Relaxed structures from a DFT study of the reaction SiH2(g) + H* → SiH3* (insertion in a surface bond) at a surface Ge atom on H-covered Ge(111)

They can include metastable forms and reference structures, such as a clean host or a free molecule. Learned potentials proposed many of the starting structures, and made any amorphous part.

A slab (Ge72H20Si), relaxed in r2SCAN+rVV10 with the first 27 atoms held:
93
Lattice="12.0007 0 0 -6.0004 10.3929 0 0 0 30" pbc="T T F"
H 0 0 6
H 4 0 6
H 8.001 0 6
H -2 3.464 6
H 2 3.464 6
H 6 3.464 6
H -4 6.929 6
H 0 6.929 6
H 4 6.929 6
Ge 0 0 7.54
Ge 4 0 7.54
Ge 8.001 0 7.54
Ge -2 3.464 7.54
Ge 2 3.464 7.54
Ge 6 3.464 7.54
Ge -4 6.929 7.54
Ge 0 6.929 7.54
Ge 4 6.929 7.54
Ge 0 2.309 8.357
Ge 4 2.309 8.357
Ge 8.001 2.309 8.357
Ge -2 5.774 8.357
Ge 2 5.774 8.357
Ge 6 5.774 8.357
Ge -4 9.238 8.357
Ge 0 9.238 8.357
Ge 4 9.238 8.357
Ge 0.002 2.308 10.794
Ge 4.003 2.308 10.794
Ge 8.003 2.308 10.794
Ge -1.998 5.772 10.794
Ge 2.002 5.772 10.795
Ge 6.003 5.772 10.794
Ge -3.998 9.237 10.794
Ge 0.003 9.237 10.794
Ge 4.002 9.237 10.794
Ge 2.004 1.152 11.611
Ge 6.004 1.152 11.612
Ge 10.004 1.152 11.612
Ge 0.004 4.616 11.612
Ge 4.005 4.617 11.612
Ge 8.004 4.616 11.612
Ge -1.996 8.081 11.61
Ge 2.004 8.081 11.612
Ge 6.004 8.081 11.611
Ge 2.006 1.151 14.057
Ge 6.007 1.151 14.059
Ge 10.006 1.151 14.059
Ge 0.006 4.615 14.058
Ge 4.007 4.615 14.058
Ge 8.007 4.615 14.058
Ge -1.994 8.08 14.056
Ge 2.006 8.08 14.058
Ge 6.006 8.08 14.056
Ge -1.992 3.46 14.878
Ge 2.008 3.459 14.874
Ge 6.008 3.46 14.878
Ge -3.993 6.924 14.874
Ge 0.007 6.924 14.873
Ge 4.008 6.924 14.874
Ge -5.993 10.388 14.874
Ge -1.993 10.388 14.874
Ge 2.008 10.388 14.878
Ge -1.991 3.458 17.319
Ge 2.009 3.463 17.315
Ge 6.009 3.459 17.32
Ge -3.991 6.924 17.315
Ge 0.014 6.921 17.314
Ge 4.005 6.92 17.314
Ge -5.991 10.387 17.315
Ge -1.991 10.387 17.315
Ge 2.009 10.387 17.32
Ge 0.012 2.303 18.099
Ge 4.009 2.303 18.099
Ge 8.011 2.303 18.102
Ge -1.989 5.769 18.098
Ge 2.01 5.767 18.128
Ge 6.01 5.769 18.099
Ge -3.99 9.232 18.098
Ge 0.009 9.23 18.099
Ge 4.011 9.23 18.098
H 0.013 2.295 19.642
H 4.011 2.299 19.641
H 8.013 2.302 19.645
H -1.989 5.77 19.64
H 6.019 5.77 19.641
H -3.987 9.231 19.641
H 0.006 9.233 19.641
H 4.017 9.229 19.641
Si 2.016 5.77 20.507
H 0.881 4.96 21.018
H 3.288 5.191 21.011
H 1.884 7.161 21.009
